Relaxed crystal structures

SiC (R3m), relaxed in HSE06:
{"group": "R3m", "cell": {"a": 3.074, "c": 60.305}, "sites": [["Si", "3a", 0, 0, 0], ["Si", "3a", 0, 0, 0.0834], ["Si", "3a", 0, 0, 0.2083], ["Si", "3a", 0, 0, 0.2917], ["Si", "3a", 0, 0, 0.4584], ["Si", "3a", 0, 0, 0.5833], ["Si", "3a", 0, 0, 0.7084], ["Si", "3a", 0, 0, 0.8333], ["C", "3a", 0, 0, 0.0312], ["C", "3a", 0, 0, 0.1146], ["C", "3a", 0, 0, 0.2396], ["C", "3a", 0, 0, 0.3229], ["C", "3a", 0, 0, 0.4896], ["C", "3a", 0, 0, 0.6147], ["C", "3a", 0, 0, 0.7397], ["C", "3a", 0, 0, 0.8646]]}

SiC (P-3m1), relaxed in HSE06:
{"group": "P-3m1", "cell": {"a": 3.077, "c": 30.408}, "sites": [["Si", "2c", 0, 0, 0.0392], ["C", "2d", "1/3", "2/3", 0.0601], ["Si", "2d", "1/3", "2/3", 0.122], ["C", "2d", "2/3", "1/3", 0.1427], ["Si", "2d", "2/3", "1/3", 0.2046], ["C", "2c", 0, 0, 0.2252], ["Si", "2c", 0, 0, 0.2872], ["C", "2d", "1/3", "2/3", 0.3078], ["Si", "2d", "1/3", "2/3", 0.3697], ["C", "2d", "2/3", "1/3", 0.3903], ["Si", "2d", "2/3", "1/3", 0.4522], ["C", "2c", 0, 0, 0.4735]]}

SiC (P3m1), relaxed in HSE06:
{"group": "P3m1", "cell": {"a": 3.076, "c": 30.414}, "sites": [["C", "1a", 0, 0, 0], ["Si", "1b", "1/3", "2/3", 0.0218], ["Si", "1b", "1/3", "2/3", 0.1001], ["C", "1c", "2/3", "1/3", 0.1211], ["Si", "1c", "2/3", "1/3", 0.183], ["C", "1a", 0, 0, 0.2036], ["Si", "1a", 0, 0, 0.2655], ["C", "1b", "1/3", "2/3", 0.2861], ["Si", "1b", "1/3", "2/3", 0.3481], ["C", "1c", "2/3", "1/3", 0.3687], ["Si", "1c", "2/3", "1/3", 0.4306], ["C", "1a", 0, 0, 0.4512], ["Si", "1a", 0, 0, 0.5132], ["C", "1b", "1/3", "2/3", 0.5338], ["Si", "1b", "1/3", "2/3", 0.5957], ["C", "1c", "2/3", "1/3", 0.6163], ["Si", "1c", "2/3", "1/3", 0.6783], ["C", "1a", 0, 0, 0.6989], ["Si", "1a", 0, 0, 0.7608], ["C", "1b", "1/3", "2/3", 0.7814], ["Si", "1b", "1/3", "2/3", 0.8434], ["C", "1c", "2/3", "1/3", 0.8639], ["Si", "1c", "2/3", "1/3", 0.9258], ["C", "1a", 0, 0, 0.9471]]}

SiC (Pm-3n), relaxed in HSE06:
{"group": "Pm-3n", "cell": {"a": 5.318}, "sites": [["Si", "6c", 0.25, 0, 0.5], ["C", "6d", 0.25, 0.5, 0]]}

SiC (Pbam), relaxed in HSE06:
{"group": "Pbam", "cell": {"a": 10.672, "b": 5.109, "c": 3.076}, "sites": [["Si", "4g", 0.0881, 0.323, 0], ["C", "4g", 0.0881, 0.6969, 0], ["C", "4h", 0.167, 0.1945, 0.5], ["Si", "4h", 0.1662, 0.8233, 0.5]]}
